Relaxed structures: Pna21 BeSiN2(100) on Fm-3m CoO(100)

2 cells of BeSiN2(100) on 3 of CoO(100), with [010] along [01-1]; the film is strained by +3.8% and −4.2% in the plane and −0.1% along its normal. The learned potential PET-MAD placed the film on the substrate, for up to three pairs of terminations. DFT then relaxed up to 6 Å on each side of the interface, with the rest of the substrate held and the rest of the film rigid, and the same atoms of each slab alone.

The interface (28 Be, 66 Co, 56 N, 66 O and 28 Si atoms), relaxed in r2SCAN+rVV10:
244
Lattice="0 5.9572 0 -8.9471 0 0 0 0 53.76" pbc="T T F"
O -7.458 1.463 7.389
O -4.476 1.463 7.389
O -1.494 1.463 7.389
Co -5.968 2.953 7.407
Co -2.985 2.953 7.407
Co -0.003 2.953 7.407
O -7.458 4.442 7.39
O -4.476 4.442 7.39
O -1.494 4.442 7.39
Co -5.968 5.931 7.408
Co -2.985 5.931 7.408
Co -0.003 5.931 7.408
Co -7.458 1.463 9.488
Co -4.476 1.463 9.488
Co -1.494 1.463 9.488
O -5.967 2.952 9.506
O -2.984 2.952 9.506
O -0.002 2.952 9.506
Co -7.458 4.442 9.488
Co -4.476 4.442 9.488
Co -1.494 4.442 9.488
O -5.967 5.931 9.507
O -2.985 5.931 9.507
O -0.002 5.931 9.507
O -7.457 1.463 11.592
O -4.475 1.463 11.592
O -1.492 1.463 11.592
Co -5.966 2.952 11.575
Co -2.983 2.952 11.575
Co -0.001 2.952 11.575
O -7.457 4.441 11.592
O -4.474 4.441 11.592
O -1.492 4.441 11.592
Co -5.966 5.931 11.575
Co -2.983 5.931 11.575
Co -0.001 5.931 11.575
Co -7.456 1.463 13.667
Co -4.474 1.463 13.667
Co -1.491 1.463 13.667
O -5.965 2.952 13.667
O -2.982 2.952 13.667
O 0 2.952 13.667
Co -7.456 4.441 13.667
Co -4.474 4.441 13.667
Co -1.491 4.441 13.667
O -5.965 5.931 13.667
O -2.982 5.931 13.667
O 0 5.931 13.667
O -7.456 1.467 15.775
O -4.474 1.467 15.775
O -1.491 1.467 15.775
Co -5.965 2.956 15.775
Co -2.982 2.956 15.775
Co 0 2.956 15.775
O -7.456 4.445 15.775
O -4.474 4.445 15.775
O -1.491 4.445 15.775
Co -5.965 5.934 15.775
Co -2.982 5.934 15.775
Co 0 5.934 15.775
Co -7.456 1.47 17.882
Co -4.474 1.47 17.882
Co -1.491 1.47 17.882
O -5.965 2.96 17.882
O -2.982 2.96 17.882
O 0 2.96 17.882
Co -7.456 4.449 17.882
Co -4.474 4.449 17.882
Co -1.491 4.449 17.882
O -5.965 5.938 17.882
O -2.982 5.938 17.882
O 0 5.938 17.882
O -7.456 1.474 19.99
O -4.474 1.474 19.99
O -1.491 1.474 19.99
Co -5.965 2.963 19.99
Co -2.982 2.963 19.99
Co 0 2.963 19.99
O -7.456 4.453 19.99
O -4.474 4.453 19.99
O -1.491 4.453 19.99
Co -5.965 5.942 19.99
Co -2.982 5.942 19.99
Co 0 5.942 19.99
Co -7.456 1.478 22.097
Co -4.474 1.478 22.097
Co -1.491 1.478 22.097
O -5.965 2.967 22.097
O -2.982 2.967 22.097
O 0 2.967 22.097
Co -7.456 4.457 22.097
Co -4.474 4.457 22.097
Co -1.491 4.457 22.097
O -5.965 5.946 22.097
O -2.982 5.946 22.097
O 0 5.946 22.097
Co -3.031 2.983 24.149
Co -8.917 0.002 24.192
Co -5.968 0.03 24.208
O -7.426 1.495 24.187
O -4.525 1.47 24.198
O -1.484 1.457 24.164
Co -8.918 2.982 24.184
Co -5.953 3.016 24.206
O -7.426 4.516 24.238
O -4.522 4.524 24.212
O -1.491 4.474 24.176
Co -3.021 5.948 24.201
O -3.049 2.93 26.123
Co -1.546 1.495 26.184
O -8.904 2.929 26.218
Co -1.512 4.374 26.182
O -8.78 0.045 26.254
Co -4.458 1.512 26.348
Co -7.353 1.57 26.31
O -5.949 3.042 26.27
O -3.115 5.929 26.298
Co -7.38 4.484 26.416
Co -4.443 4.392 26.496
O -5.957 0.302 26.955
O -1.446 4.439 28.135
O -1.612 1.563 28.155
Co -0.227 5.902 28.182
Co -0.085 2.901 28.364
O -7.647 4.31 28.38
Co -2.801 5.87 28.419
O -4.182 4.157 28.489
Co -6.096 0.633 28.878
Co -2.67 2.995 28.998
Co -5.943 3.899 29.068
O -8.144 1.207 29.216
O -4.179 1.045 29.304
Si -8.106 0.801 30.839
N -2.05 3.638 30.843
N -2.004 0.663 30.887
Si -3.696 0.768 30.869
N -6.439 3.68 30.924
N -6.412 0.676 30.967
Be -8.041 3.713 31.133
Be -3.609 3.69 31.223
N -8.694 5.23 31.509
Be -1.471 2.186 31.606
Si -1.491 5.122 31.556
N -4.209 5.218 31.64
N -8.689 2.209 31.676
Be -5.905 2.211 31.683
N -4.218 2.189 31.733
Si -5.926 5.141 31.685
Si -8.176 2.178 33.346
N -6.447 5.136 33.35
N -1.944 5.119 33.288
Be -8.152 5.184 33.343
Be -3.65 5.183 33.34
N -6.455 2.206 33.391
Si -3.684 2.167 33.371
N -1.967 2.195 33.385
N -8.68 0.714 34.142
Be -1.444 0.674 34.13
N -8.682 3.657 34.112
N -4.206 3.651 34.128
Si -1.465 3.681 34.148
Be -5.921 0.686 34.158
N -4.206 0.708 34.157
Si -5.935 3.679 34.167
Si -8.17 0.695 35.805
N -6.444 0.662 35.848
Si -3.696 0.695 35.805
N -1.97 0.662 35.848
Be -8.149 3.668 35.811
N -6.438 3.699 35.818
Be -3.675 3.668 35.811
N -1.965 3.699 35.818
N -8.674 2.151 36.629
Be -5.911 2.183 36.637
N -4.201 2.151 36.629
Be -1.438 2.183 36.637
N -8.679 5.187 36.603
Si -5.931 5.154 36.643
N -4.205 5.187 36.603
Si -1.458 5.154 36.643
Si -8.168 2.176 38.288
N -6.443 2.208 38.325
Si -3.695 2.176 38.288
N -1.969 2.208 38.325
N -6.436 5.13 38.303
N -1.962 5.13 38.303
Be -8.146 5.16 38.292
Be -3.672 5.16 38.292
N -8.676 0.718 39.108
Be -5.913 0.691 39.122
N -4.202 0.718 39.108
Be -1.439 0.691 39.122
N -8.674 3.642 39.084
N -4.201 3.642 39.084
Si -5.927 3.672 39.123
Si -1.454 3.672 39.123
Si -8.17 0.695 40.767
N -6.444 0.662 40.81
Si -3.696 0.695 40.767
N -1.97 0.662 40.81
Be -8.149 3.668 40.773
N -6.438 3.699 40.78
Be -3.675 3.668 40.773
N -1.965 3.699 40.78
N -8.674 2.151 41.592
Be -5.911 2.183 41.599
N -4.201 2.151 41.592
Be -1.438 2.183 41.599
N -8.679 5.187 41.566
Si -5.931 5.154 41.606
N -4.205 5.187 41.566
Si -1.458 5.154 41.606
Si -8.184 2.17 43.251
N -6.452 2.199 43.286
Si -3.711 2.17 43.251
N -1.979 2.199 43.286
N -6.443 5.137 43.265
N -1.969 5.137 43.265
Be -8.157 5.17 43.266
Be -3.683 5.17 43.266
Be -5.893 0.701 44.003
Be -1.419 0.701 44.003
N -8.687 3.655 44.002
Si -5.922 3.666 44.035
N -4.214 3.655 44.002
Si -1.449 3.666 44.035
N -8.668 0.713 44.082
N -4.194 0.713 44.082
N -6.454 3.694 45.729
N -1.98 3.694 45.729
N -6.465 0.701 45.818
N -1.991 0.701 45.818
Si -8.203 0.788 45.812
Si -3.73 0.788 45.812
Be -8.159 3.622 45.869
Be -3.685 3.622 45.869
Be -5.768 2.201 46.292
Be -1.295 2.201 46.292
Si -5.818 5.169 46.275
Si -1.344 5.169 46.275
N -8.706 2.211 46.513
N -4.232 2.211 46.513
N -8.674 5.195 46.493
N -4.2 5.195 46.493

The strained slab of Pna21 BeSiN2(100) alone (28 Be, 56 N and 28 Si atoms), relaxed in r2SCAN+rVV10:
112
Lattice="0 5.9572 0 -8.9471 0 0 0 0 28.8" pbc="T T F"
N -6.434 0.732 6.599
N -1.96 0.732 6.599
N -6.463 3.716 6.584
N -1.99 3.716 6.584
Si -8.052 0.76 6.811
Si -3.579 0.76 6.811
Be -8.004 3.723 6.794
Be -3.531 3.723 6.794
Be -5.921 2.304 7.237
Be -1.447 2.304 7.237
Si -5.955 5.141 7.277
Si -1.481 5.141 7.277
N -8.691 5.231 7.292
N -4.218 5.231 7.292
N -8.686 2.231 7.366
N -4.213 2.231 7.366
N -6.421 5.216 9.016
N -1.947 5.216 9.016
Si -8.152 2.256 9.061
N -6.441 2.272 9.095
Si -3.679 2.256 9.061
N -1.968 2.272 9.095
Be -8.118 5.23 9.076
Be -3.644 5.23 9.076
N -8.671 0.788 9.84
Be -5.913 0.755 9.834
N -4.197 0.788 9.84
Be -1.44 0.755 9.834
N -8.678 3.729 9.812
N -4.204 3.729 9.812
Si -5.938 3.76 9.844
Si -1.464 3.76 9.844
N -6.434 0.74 11.543
N -1.961 0.74 11.543
Si -8.161 0.772 11.5
Si -3.687 0.772 11.5
Be -8.139 3.745 11.506
Be -3.666 3.745 11.506
N -6.429 3.776 11.512
N -1.955 3.776 11.512
N -8.665 2.229 12.324
N -4.191 2.229 12.324
Be -5.902 2.26 12.332
Be -1.428 2.26 12.332
Si -5.922 5.231 12.338
Si -1.448 5.231 12.338
N -8.669 5.264 12.298
N -4.196 5.264 12.298
Si -8.159 2.253 13.982
N -6.433 2.286 14.02
Si -3.685 2.253 13.982
N -1.96 2.286 14.02
Be -8.136 5.238 13.986
N -6.426 5.208 13.997
Be -3.663 5.238 13.986
N -1.952 5.208 13.997
N -8.666 0.796 14.803
Be -5.903 0.768 14.816
N -4.193 0.796 14.803
Be -1.43 0.768 14.816
N -8.665 3.72 14.779
Si -5.918 3.749 14.817
N -4.191 3.72 14.779
Si -1.444 3.749 14.817
N -6.434 0.74 16.505
N -1.961 0.74 16.505
Si -8.161 0.772 16.462
Si -3.687 0.772 16.462
Be -8.139 3.745 16.468
Be -3.666 3.745 16.468
N -6.429 3.776 16.474
N -1.955 3.776 16.474
N -8.665 2.229 17.286
N -4.191 2.229 17.286
Be -5.902 2.26 17.294
Be -1.428 2.26 17.294
Si -5.922 5.231 17.3
Si -1.448 5.231 17.3
N -8.669 5.264 17.26
N -4.196 5.264 17.26
Si -8.175 2.247 18.945
Si -3.701 2.247 18.945
N -6.443 2.276 18.981
N -1.969 2.276 18.981
Be -8.147 5.247 18.961
N -6.433 5.214 18.96
Be -3.674 5.247 18.961
N -1.96 5.214 18.96
Be -5.883 0.778 19.697
Be -1.409 0.778 19.697
N -8.678 3.732 19.697
Si -5.913 3.744 19.73
N -4.204 3.732 19.697
Si -1.439 3.744 19.73
N -8.658 0.791 19.776
N -4.184 0.791 19.776
N -6.444 3.772 21.424
N -1.971 3.772 21.424
N -6.455 0.779 21.512
N -1.981 0.779 21.512
Si -8.194 0.865 21.506
Si -3.72 0.865 21.506
Be -8.149 3.699 21.564
Be -3.676 3.699 21.564
Be -5.759 2.278 21.987
Be -1.285 2.278 21.987
Si -5.808 5.247 21.969
Si -1.335 5.247 21.969
N -8.696 2.289 22.207
N -4.223 2.289 22.207
N -8.664 5.272 22.188
N -4.191 5.272 22.188
